Relaxed point defects in TaAlSi38C40 (Pmm2)

Each is one defect in a periodic cell, named by the atoms that it adds and removes. Nearby atoms may have rearranged, and its site needn't be the most stable one. Unless it was free, the lattice is the bulk crystal's, which may come from another functional.

One C vacancy (Al2C79Si76Ta2, charge +2), loosely relaxed in r2SCAN+rVV10:
159
Lattice="-6.1701 0 8.7485 6.1701 0 8.7485 0 15.4713 0" pbc="T T T"
Si -1.543 1.586 2.203
Si 1.538 4.672 2.196
Si 1.539 7.736 2.185
Si 1.538 10.801 2.196
Si -1.542 13.885 2.203
Si 1.559 1.657 2.28
Si 1.559 13.816 2.279
C 0.001 1.551 3.298
C -0.008 4.655 3.268
C -0.004 7.736 3.272
C -0.008 10.817 3.268
C 0.001 13.92 3.298
Si 0.002 0 4.397
Si 3.085 0 4.392
Si 0.002 3.14 4.381
Si 3.084 3.141 4.381
Si -0.006 6.202 4.372
Si 3.082 6.202 4.372
Si -0.005 9.27 4.372
Si 3.082 9.27 4.372
Si 0.002 12.332 4.381
Si 3.085 12.331 4.381
C -1.552 3.121 5.449
C 1.54 3.13 5.446
C 1.54 12.342 5.446
C -1.551 12.35 5.45
C -1.548 0 5.474
C 1.541 0 5.474
C -1.548 6.195 5.46
C 1.538 6.196 5.459
C -1.548 9.277 5.46
C 1.538 9.276 5.459
Si -1.569 1.58 6.529
Si 1.569 1.592 6.528
Si 4.588 1.569 6.53
Si -1.568 13.892 6.529
Si 1.57 13.879 6.528
Si 4.588 13.902 6.53
Si -1.545 4.666 6.56
Si 1.542 4.668 6.563
Si 4.617 4.66 6.556
Si -1.546 7.736 6.558
Si 1.539 7.736 6.557
Si 4.622 7.736 6.556
Si -1.545 10.806 6.56
Si 1.542 10.804 6.563
Si 4.617 10.812 6.557
C -3.12 1.625 7.618
C 3.081 1.629 7.599
C -0.005 1.668 7.581
C -3.09 7.736 7.648
C -0.004 7.735 7.647
C 3.081 7.736 7.646
C -3.119 13.846 7.617
C -0.005 13.804 7.581
C 3.081 13.843 7.599
C -3.088 4.663 7.652
C -0.003 4.671 7.652
C 3.082 4.665 7.653
C -3.088 10.808 7.652
C -0.003 10.8 7.652
C 3.081 10.806 7.654
Al -3 0 8.711
Al 3.12 0 8.698
Si -3.078 3.123 8.732
Si 3.076 3.112 8.727
Si 6.147 3.138 8.747
Si -3.085 6.202 8.743
Si -0.002 6.208 8.746
Si 3.079 6.202 8.743
Si 6.162 6.201 8.744
Si -3.085 9.269 8.743
Si -0.002 9.264 8.746
Si 3.079 9.269 8.743
Si 6.162 9.271 8.745
Si -3.078 12.349 8.732
Si 6.147 12.334 8.747
Si 3.076 12.359 8.727
Ta -5.976 0.001 8.847
Ta 0.025 0 8.75
Si 0.001 3.152 8.752
Si 0.001 12.319 8.752
C -4.632 3.09 9.825
C -1.546 3.103 9.841
C 1.541 3.103 9.841
C 4.62 3.105 9.838
C -4.632 6.191 9.831
C -1.546 6.197 9.835
C 1.539 6.198 9.835
C 4.623 6.197 9.834
C -4.632 9.281 9.831
C -1.546 9.274 9.835
C 1.539 9.274 9.835
C 4.623 9.275 9.834
C -4.631 12.381 9.824
C -1.546 12.369 9.841
C 1.542 12.368 9.841
C 4.62 12.366 9.838
C 4.714 0 9.923
C -1.565 0 9.991
C 1.589 0 9.976
Si -1.542 4.663 10.928
Si 1.539 4.66 10.927
Si 4.616 4.663 10.927
Si -1.544 7.736 10.933
Si 1.539 7.736 10.932
Si 4.621 7.736 10.932
Si -1.542 10.809 10.928
Si 1.539 10.811 10.927
Si 4.616 10.809 10.927
Si -1.526 1.589 10.975
Si 1.549 1.582 10.97
Si -1.526 13.883 10.975
Si 1.549 13.89 10.97
C -3.079 1.555 12.05
C 3.098 1.565 12.045
C -3.087 4.654 12.016
C -0.003 4.656 12.016
C 3.08 4.656 12.018
C -3.089 7.736 12.021
C -0.003 7.736 12.023
C 3.08 7.736 12.024
C -3.087 10.817 12.016
C -0.003 10.815 12.016
C 3.079 10.816 12.018
C -3.079 13.916 12.049
C 3.098 13.906 12.045
C 0.006 1.572 12.056
C 0.006 13.899 12.056
Si -0.001 0 13.12
Si 3.087 0 13.114
Si -0.002 3.128 13.116
Si 3.081 3.127 13.113
Si -0.004 6.197 13.116
Si 3.079 6.198 13.117
Si -0.004 9.274 13.116
Si 3.079 9.273 13.118
Si -0.002 12.344 13.116
Si 3.082 12.344 13.113
C -1.544 0 14.212
C 1.544 0 14.208
C -1.539 3.117 14.199
C 1.536 3.122 14.197
C -1.545 6.194 14.208
C 1.538 6.193 14.21
C -1.546 9.278 14.208
C 1.538 9.278 14.21
C 1.536 12.35 14.197
C -1.538 12.354 14.199
Si 1.553 1.577 15.26
Si 1.542 4.659 15.304
Si 1.539 7.735 15.303
Si 1.542 10.812 15.304
Si 1.554 13.894 15.26
C -0.012 1.598 16.36
C -0.004 4.654 16.396
C -0.003 7.735 16.396
C -0.004 10.818 16.396
C -0.012 13.873 16.36

One C vacancy (Al2C79Si76Ta2), loosely relaxed in r2SCAN+rVV10:
159
Lattice="-6.1701 0 8.7485 6.1701 0 8.7485 0 15.4713 0" pbc="T T T"
Ta 0.17 0.017 0.28
Si -1.56 1.592 2.229
Si -1.557 13.883 2.224
C -0.005 1.57 3.291
C -0.002 4.665 3.268
C 0.001 7.737 3.272
C 0.002 10.809 3.265
C 0.004 13.911 3.279
Si 0.007 0.003 4.363
Si 0.004 3.128 4.364
Si -0.001 6.2 4.368
Si 0.002 9.274 4.367
Si 0.011 12.347 4.357
C -1.55 3.125 5.448
C 1.539 3.13 5.44
C -1.542 12.347 5.441
C 1.544 12.344 5.438
C -1.543 -0.001 5.468
C 1.541 0.001 5.462
C -1.542 6.197 5.457
C 1.543 6.197 5.46
C -1.54 9.274 5.455
C 1.544 9.276 5.459
Si -4.618 1.577 6.549
Si -1.578 1.579 6.535
Si 1.572 1.588 6.52
Si -1.572 13.888 6.531
Si 1.576 13.884 6.519
Si 4.614 1.563 6.556
Si -1.544 4.663 6.555
Si 1.544 4.659 6.556
Si 4.62 4.653 6.554
Si -1.541 7.736 6.552
Si 1.544 7.736 6.554
Si -1.539 10.809 6.551
Si 1.547 10.814 6.555
Si 4.624 10.819 6.555
Si -4.613 13.893 6.551
Si 4.621 13.911 6.561
C -3.106 1.618 7.631
C 3.081 1.627 7.599
C -0.001 1.671 7.577
C -3.083 4.673 7.644
C -0.001 4.672 7.649
C -3.083 7.735 7.641
C 0.002 7.736 7.645
C 3.085 7.736 7.646
C -3.078 10.795 7.641
C 0.003 10.799 7.648
C -3.094 13.843 7.622
C 0.004 13.8 7.575
C 3.084 13.846 7.6
C 3.082 4.664 7.653
C 3.085 10.809 7.652
Ta -0.017 -0.001 8.743
Al 3.094 0.001 8.705
Si -3.088 3.132 8.73
Si 3.082 3.106 8.728
Si -3.085 6.204 8.741
Si 0 6.205 8.743
Si 3.084 6.199 8.74
Si -3.083 9.266 8.74
Si 0.002 9.267 8.742
Si 3.085 9.274 8.74
Si -6.16 12.333 8.75
Si -3.081 12.335 8.726
Si 0.003 12.323 8.749
Si 3.086 12.366 8.728
Si -6.166 3.143 8.751
Si -0.001 3.148 8.75
Al -3.118 15.457 8.78
C -1.544 3.107 9.839
C 1.542 3.104 9.841
C 4.623 3.109 9.842
C -4.621 3.204 9.826
C -4.628 6.218 9.831
C -1.542 6.199 9.833
C 1.542 6.198 9.834
C 4.625 6.199 9.833
C -4.625 9.255 9.83
C -1.54 9.273 9.833
C 1.543 9.275 9.833
C 4.627 9.274 9.833
C -4.614 12.268 9.824
C -1.54 12.364 9.839
C 1.545 12.369 9.841
C 4.627 12.365 9.84
C -1.592 -0.001 9.991
C 1.548 0.001 9.973
C 4.614 0.002 9.977
Si -4.628 13.841 10.847
Si -4.644 1.632 10.856
Si -4.624 4.695 10.931
Si -1.543 4.659 10.929
Si 1.541 4.656 10.928
Si 4.624 4.661 10.928
Si -4.627 7.736 10.93
Si -1.543 7.736 10.932
Si 1.542 7.736 10.931
Si 4.628 7.736 10.931
Si -4.62 10.778 10.93
Si -1.54 10.812 10.929
Si 1.544 10.816 10.928
Si 4.627 10.813 10.926
Si -1.55 1.584 10.977
Si 1.533 1.579 10.975
Si -1.545 13.887 10.977
Si 1.537 13.894 10.975
C -3.113 1.564 12.017
C -3.082 4.663 12.02
C -0.001 4.655 12.019
C 3.082 4.657 12.018
C -3.084 7.736 12.023
C 0 7.736 12.023
C 3.084 7.736 12.021
C -3.078 10.809 12.02
C 0.002 10.817 12.019
C 3.085 10.815 12.017
C -3.107 13.907 12.017
C -0.007 1.572 12.059
C 3.074 1.571 12.059
C -0.003 13.9 12.06
C 3.078 13.902 12.057
Si -3.096 0 13.103
Si -0.004 0 13.134
Si 3.076 0 13.13
Si -3.094 3.119 13.108
Si -0.004 3.121 13.126
Si 3.075 3.127 13.124
Si -3.083 6.198 13.119
Si -0.002 6.195 13.116
Si 3.084 6.197 13.116
Si -3.081 9.274 13.119
Si 0 9.277 13.116
Si 3.085 9.275 13.115
Si 3.08 12.345 13.122
Si -3.088 12.354 13.109
Si 0 12.35 13.127
C -1.55 0.001 14.214
C 1.539 0 14.226
C -1.544 3.112 14.202
C 1.536 3.122 14.205
C -1.543 6.195 14.209
C 1.541 6.196 14.207
C -1.541 9.278 14.209
C 1.543 9.276 14.206
C 1.54 12.348 14.204
C -1.538 12.361 14.204
Si 1.54 4.658 15.305
Si -1.543 7.736 15.302
Si 1.543 7.736 15.301
Si 1.543 10.813 15.305
C 0.017 1.601 16.394
C -0.007 4.668 16.393
C -0.001 7.736 16.391
C -0.003 10.805 16.394
C 0.026 13.877 16.402
Si -0.002 6.205 17.492
Si 0.001 9.268 17.491

One C vacancy (Al2C79Si76Ta2, charge -2), relaxed in r2SCAN+rVV10:
159
Lattice="-6.1701 0 8.7485 6.1701 0 8.7485 0 15.4713 0" pbc="T T T"
Si 1.449 1.53 2.094
Si 1.448 13.942 2.096
Si -1.537 4.649 2.179
Si -1.54 7.736 2.183
Si -1.538 10.823 2.18
Si -1.531 1.56 2.253
Si -1.532 13.912 2.253
C -0.012 1.593 3.349
C 0.007 4.666 3.267
C 0.001 7.736 3.276
C 0.007 10.807 3.268
C -0.012 13.879 3.35
Si -3.091 0.001 4.386
Si -0.002 0 4.378
Si 3.068 0.001 4.352
Si 0.005 3.128 4.375
Si 0.001 6.194 4.365
Si 0.001 9.279 4.365
Si 0.005 12.345 4.375
C 1.548 3.135 5.45
C -1.541 3.152 5.44
C -1.541 12.321 5.44
C 1.548 12.337 5.45
C -1.542 0.001 5.475
C 1.544 0 5.474
C -1.541 6.201 5.458
C 1.544 6.197 5.461
C -1.541 9.272 5.458
C 1.543 9.275 5.461
Si -1.56 1.601 6.521
Si 1.584 1.583 6.531
Si -1.56 13.871 6.521
Si 1.584 13.889 6.531
Si -4.595 1.586 6.559
Si 4.623 4.649 6.554
Si -1.55 4.662 6.558
Si 1.549 4.655 6.56
Si -1.544 7.736 6.552
Si 1.544 7.736 6.554
Si -1.551 10.811 6.558
Si 1.549 10.817 6.56
Si 4.622 10.823 6.554
Si -4.595 13.887 6.559
C 3.097 1.624 7.609
C -3.05 1.658 7.582
C 0.011 1.683 7.571
C -3.084 7.736 7.644
C 0 7.736 7.646
C 3.086 7.736 7.648
C -3.051 13.814 7.583
C 0.011 13.789 7.571
C 3.096 13.848 7.609
C -3.087 4.678 7.651
C 0 4.676 7.651
C 3.087 4.664 7.659
C -3.088 10.794 7.651
C -0.001 10.796 7.651
C 3.086 10.809 7.659
Al -3.208 0.002 8.714
Ta -0.031 0.001 8.731
Al 3.136 0 8.743
Si -3.09 3.115 8.725
Si -0.001 3.144 8.749
Si 3.097 3.098 8.74
Si -3.09 6.202 8.741
Si -0.001 6.204 8.743
Si 3.089 6.196 8.743
Si -3.091 9.271 8.741
Si -0.001 9.268 8.743
Si 3.088 9.276 8.743
Si -0.002 12.328 8.749
Si -3.091 12.357 8.726
Si 3.096 12.374 8.74
Si -6.154 3.134 8.751
Si -6.155 12.338 8.751
Ta -5.935 -0.001 8.923
C -1.544 3.106 9.839
C 1.544 3.103 9.842
C -4.62 3.171 9.832
C -4.629 6.213 9.835
C -1.544 6.199 9.834
C 1.543 6.199 9.834
C 4.629 6.199 9.836
C -4.629 9.259 9.835
C -1.544 9.273 9.833
C 1.542 9.274 9.834
C 4.629 9.273 9.836
C -4.621 12.302 9.833
C -1.545 12.366 9.84
C 1.544 12.369 9.842
C 4.634 3.098 9.853
C 4.633 12.374 9.853
C -1.619 0.001 9.957
C 1.544 0.001 9.972
C 4.665 0.001 10.025
Si -4.622 4.668 10.922
Si -1.545 4.651 10.927
Si 1.545 4.652 10.928
Si -4.631 7.736 10.928
Si -1.546 7.736 10.93
Si 1.543 7.736 10.931
Si -4.622 10.804 10.922
Si -1.546 10.821 10.926
Si 1.544 10.82 10.928
Si -1.574 1.567 10.966
Si 1.534 1.572 10.981
Si -1.575 13.906 10.966
Si 1.534 13.9 10.981
C -3.134 1.553 12.009
C -3.083 4.66 12.017
C 0 4.657 12.015
C 3.087 4.663 12.014
C -3.087 7.736 12.023
C -0.001 7.736 12.021
C 3.085 7.736 12.022
C -3.083 10.812 12.017
C -0.001 10.815 12.015
C 3.086 10.809 12.014
C -3.134 13.919 12.009
C -0.018 1.569 12.054
C 3.072 1.578 12.066
C -0.019 13.903 12.054
C 3.071 13.894 12.066
Si -0.004 0.001 13.139
Si -3.101 3.103 13.096
Si -0.004 3.116 13.123
Si 3.082 3.13 13.123
Si -3.084 6.192 13.115
Si 0 6.192 13.114
Si 3.086 6.195 13.115
Si -3.085 9.28 13.115
Si -0.001 9.28 13.114
Si 3.085 9.278 13.115
Si 3.082 12.342 13.123
Si -3.102 12.369 13.096
Si -0.005 12.356 13.123
C -1.551 0 14.217
C 1.542 0.001 14.23
C -1.548 3.116 14.193
C 1.54 3.133 14.194
C -1.544 6.196 14.207
C 1.542 6.198 14.206
C -1.544 9.276 14.207
C 1.542 9.274 14.206
C 1.539 12.34 14.194
C -1.549 12.356 14.193
Si -1.541 1.568 15.306
Si 1.539 4.655 15.307
Si -1.541 7.736 15.301
Si 1.542 7.736 15.302
Si 1.539 10.817 15.307
Si -1.542 13.903 15.305
C 0.032 1.655 16.361
C -0.008 4.676 16.396
C 0 7.736 16.392
C -0.009 10.796 16.397
C 0.031 13.816 16.36
Si 0.001 6.203 17.491
Si 0 9.269 17.491

One C vacancy (Al2C79Si76Ta2, charge -1, atomic moments summing to 0.5 μB), loosely relaxed in r2SCAN+rVV10:
159
Lattice="-6.1701 0 8.7485 6.1701 0 8.7485 0 15.4713 0" pbc="T T T"
Si 1.482 1.581 2.101
Si 1.483 13.892 2.102
Si -1.546 1.572 2.238
Si -1.546 13.901 2.238
C -0.013 1.583 3.323
C 0.001 4.666 3.267
C -0.001 7.737 3.273
C 0.001 10.807 3.267
C -0.013 13.89 3.322
Si -0.001 0.001 4.37
Si 3.067 0.001 4.352
Si 0.004 3.129 4.369
Si 3.07 3.111 4.352
Si -0.002 6.197 4.366
Si -0.002 9.276 4.366
Si 0.004 12.344 4.369
Si 3.07 12.362 4.352
C -1.546 3.141 5.442
C 1.542 3.134 5.446
C -1.546 12.333 5.442
C 1.543 12.339 5.446
C -1.546 0.001 5.471
C 1.54 0.001 5.469
C -1.544 6.2 5.456
C 1.541 6.198 5.46
C -1.543 9.273 5.456
C 1.542 9.275 5.46
Si -4.608 1.584 6.549
Si -1.571 1.592 6.524
Si 1.579 1.587 6.524
Si -4.608 13.889 6.549
Si -1.571 13.881 6.524
Si 1.578 13.886 6.524
Si 4.622 1.565 6.555
Si -1.548 4.664 6.555
Si 1.546 4.659 6.558
Si 4.62 4.651 6.553
Si -1.545 7.736 6.552
Si 1.542 7.736 6.554
Si -1.548 10.809 6.555
Si 1.546 10.814 6.558
Si 4.62 10.822 6.553
Si 4.622 13.907 6.555
C -3.077 1.642 7.599
C 3.089 1.625 7.603
C 0.004 1.676 7.573
C -3.086 4.677 7.645
C -0.002 4.675 7.65
C -3.086 7.736 7.642
C -0.002 7.736 7.645
C 3.085 7.737 7.646
C -3.086 10.796 7.645
C -3.077 13.831 7.599
C 0.004 13.797 7.573
C 3.089 13.848 7.603
C 3.084 4.664 7.655
C -0.002 10.799 7.65
C 3.084 10.809 7.655
Al -3.181 0.001 8.739
Ta -0.029 0.001 8.738
Al 3.121 0.001 8.727
Si -6.16 3.139 8.748
Si -3.092 3.125 8.725
Si -0.002 3.146 8.749
Si 3.09 3.102 8.733
Si -3.09 6.203 8.74
Si -0.002 6.205 8.743
Si 3.085 6.198 8.741
Si -3.09 9.269 8.74
Si -0.002 9.268 8.743
Si 3.085 9.275 8.741
Si -6.16 12.334 8.747
Si -3.092 12.348 8.725
Si -0.002 12.327 8.75
Si 3.09 12.371 8.733
Ta -5.936 0.001 8.971
C -1.547 3.107 9.836
C 1.543 3.104 9.84
C 4.629 3.102 9.846
C -4.621 3.188 9.829
C -4.63 6.215 9.832
C -1.545 6.199 9.832
C 1.541 6.199 9.833
C 4.627 6.199 9.833
C -4.63 9.258 9.832
C -1.545 9.274 9.832
C 1.541 9.275 9.833
C 4.627 9.274 9.833
C -4.621 12.286 9.829
C -1.547 12.366 9.837
C 1.543 12.369 9.84
C 4.629 12.371 9.846
C -1.62 0.001 9.965
C 1.543 0.001 9.967
C 4.654 0.001 9.995
Si -4.625 4.681 10.926
Si -1.547 4.655 10.926
Si 1.542 4.655 10.927
Si 4.628 4.654 10.926
Si -4.631 7.736 10.927
Si -1.547 7.736 10.93
Si 1.541 7.737 10.93
Si 4.627 7.737 10.929
Si -4.625 10.792 10.926
Si -1.546 10.818 10.926
Si 1.542 10.818 10.927
Si 4.628 10.819 10.926
Si -1.566 1.575 10.967
Si 1.533 1.575 10.975
Si -1.566 13.899 10.967
Si 1.533 13.898 10.975
C -3.125 1.559 12.011
C -3.084 4.662 12.018
C -0.002 4.657 12.014
C 3.083 4.661 12.014
C -3.088 7.736 12.022
C -0.002 7.737 12.02
C 3.083 7.737 12.02
C -3.084 10.811 12.018
C -0.002 10.816 12.015
C 3.084 10.813 12.015
C -3.125 13.915 12.011
C -0.015 1.572 12.052
C 3.072 1.576 12.06
C -0.015 13.902 12.052
C 3.072 13.898 12.06
Si -0.007 0.001 13.132
Si 3.076 0.001 13.13
Si -0.006 3.119 13.122
Si 3.077 3.129 13.121
Si -3.085 6.195 13.116
Si -0.003 6.194 13.114
Si 3.083 6.196 13.113
Si -3.085 9.277 13.116
Si -0.003 9.279 13.114
Si 3.083 9.277 13.114
Si 3.078 12.344 13.122
Si -0.006 12.354 13.122
C -1.553 0.001 14.212
C 1.537 0.001 14.223
C -1.548 3.114 14.195
C 1.536 3.129 14.196
C -1.545 6.196 14.207
C 1.54 6.198 14.204
C -1.545 9.277 14.207
C 1.54 9.275 14.204
C 1.536 12.344 14.196
C -1.548 12.359 14.195
Si 1.538 4.658 15.304
Si -1.543 7.736 15.301
Si 1.54 7.736 15.299
Si 1.538 10.815 15.304
C 0.026 1.632 16.375
C -0.009 4.673 16.393
C -0.002 7.736 16.391
C -0.009 10.8 16.393
C 0.026 13.841 16.375
Si -0.002 6.204 17.489
Si -0.002 9.269 17.489

One C vacancy (Al2C79Si76Ta2, charge +1, atomic moments summing to 0.5 μB), loosely relaxed in r2SCAN+rVV10:
159
Lattice="-6.1701 0 8.7485 6.1701 0 8.7485 0 15.4713 0" pbc="T T T"
Si -1.558 1.59 2.215
Si 1.546 1.643 2.194
Si 1.542 4.683 2.186
Si 1.539 7.737 2.181
Si 1.543 10.79 2.186
Si 1.546 13.83 2.192
Si -1.557 13.882 2.214
C -0.004 1.558 3.288
C -0.005 4.661 3.265
C -0.004 7.736 3.27
C -0.005 10.812 3.265
C -0.004 13.914 3.287
Si 0.003 0 4.378
Si 3.077 0.001 4.372
Si 0.004 3.135 4.368
Si 3.08 3.13 4.37
Si -0.004 6.201 4.368
Si 3.083 6.201 4.37
Si -0.004 9.271 4.368
Si 3.083 9.271 4.37
Si 0.004 12.338 4.367
Si 3.08 12.342 4.37
C -1.55 3.124 5.444
C 1.539 3.131 5.441
C -1.55 12.349 5.444
C 1.539 12.342 5.441
C -1.548 0.001 5.468
C 1.539 0 5.467
C -1.546 6.197 5.456
C 1.539 6.197 5.458
C -1.546 9.276 5.456
C 1.539 9.276 5.458
Si -1.572 1.582 6.528
Si 1.57 1.591 6.522
Si 4.602 1.566 6.545
Si -1.572 13.89 6.528
Si 1.57 13.881 6.522
Si 4.602 13.907 6.546
Si -1.544 4.665 6.555
Si 1.542 4.665 6.558
Si 4.617 4.657 6.554
Si -1.545 7.736 6.553
Si 1.539 7.736 6.554
Si 4.623 7.736 6.554
Si -1.544 10.807 6.555
Si 1.542 10.808 6.558
Si 4.618 10.815 6.554
C -3.11 1.627 7.619
C 3.079 1.629 7.598
C -0.003 1.671 7.576
C -3.085 4.67 7.645
C -0.003 4.672 7.649
C -3.088 7.736 7.643
C -0.003 7.736 7.644
C 3.081 7.736 7.645
C -3.085 10.803 7.645
C -0.003 10.8 7.649
C -3.109 13.844 7.618
C -0.003 13.802 7.576
C 3.079 13.844 7.598
C 3.081 4.665 7.652
C 3.081 10.808 7.652
Al -3.056 -0.001 8.732
Ta 0 0.001 8.744
Al 3.097 0.001 8.698
Si -3.083 3.13 8.728
Si 3.078 3.11 8.726
Si 6.162 3.141 8.748
Si -0.001 3.151 8.75
Si -3.086 6.204 8.74
Si -0.002 6.207 8.743
Si 3.08 6.201 8.74
Si 6.164 6.203 8.743
Si -3.086 9.268 8.739
Si -0.002 9.265 8.743
Si 3.08 9.272 8.74
Si 6.164 9.269 8.743
Si -3.082 12.342 8.728
Si 0 12.321 8.75
Si 6.162 12.331 8.748
Si 3.078 12.362 8.726
Ta -6.001 0.002 8.947
C -1.546 3.107 9.838
C 1.54 3.104 9.84
C 4.621 3.107 9.839
C -4.625 3.152 9.825
C -4.63 6.205 9.829
C -1.545 6.199 9.832
C 1.539 6.198 9.833
C 4.623 6.198 9.832
C -4.63 9.268 9.829
C -1.545 9.274 9.832
C 1.539 9.275 9.833
C 4.623 9.275 9.832
C -4.625 12.32 9.825
C -1.546 12.366 9.839
C 1.541 12.368 9.84
C 4.621 12.365 9.839
C -1.583 0.001 9.987
C 1.562 0.001 9.974
C 4.647 0.001 9.95
Si -1.543 4.662 10.928
Si 1.539 4.659 10.927
Si 4.619 4.662 10.927
Si -1.544 7.736 10.931
Si 1.539 7.736 10.93
Si 4.622 7.736 10.929
Si -1.543 10.81 10.928
Si 1.539 10.814 10.927
Si 4.619 10.811 10.927
Si -1.538 1.587 10.973
Si 1.538 1.581 10.971
Si -1.538 13.886 10.973
Si 1.538 13.891 10.971
C -3.095 1.561 12.032
C -3.085 4.66 12.017
C -0.003 4.656 12.017
C 3.079 4.657 12.017
C -3.088 7.736 12.019
C -0.003 7.736 12.022
C 3.081 7.736 12.021
C -3.084 10.812 12.017
C -0.002 10.816 12.017
C 3.079 10.815 12.017
C -3.095 13.912 12.032
C -0.003 1.573 12.057
C 3.082 1.569 12.051
C -0.003 13.9 12.057
C 3.082 13.904 12.051
Si -0.005 0.001 13.126
Si 3.078 0.001 13.122
Si -0.004 3.125 13.12
Si 3.076 3.128 13.117
Si -0.003 6.197 13.115
Si 3.08 6.198 13.115
Si -0.003 9.276 13.115
Si 3.08 9.274 13.115
Si -0.003 12.348 13.12
Si 3.077 12.345 13.117
C -1.549 0 14.213
C 1.538 0.001 14.216
C -1.541 3.114 14.2
C 1.535 3.122 14.2
C -1.545 6.195 14.207
C 1.539 6.195 14.207
C -1.545 9.278 14.207
C 1.539 9.277 14.207
C -1.541 12.358 14.2
C 1.535 12.35 14.2
Si 1.551 1.577 15.28
Si 1.541 4.659 15.303
Si 1.54 7.736 15.301
Si 1.541 10.813 15.303
Si 1.551 13.896 15.28
C 0.005 1.597 16.382
C -0.007 4.662 16.393
C -0.003 7.736 16.392
C -0.006 10.811 16.393
C 0.007 13.875 16.382
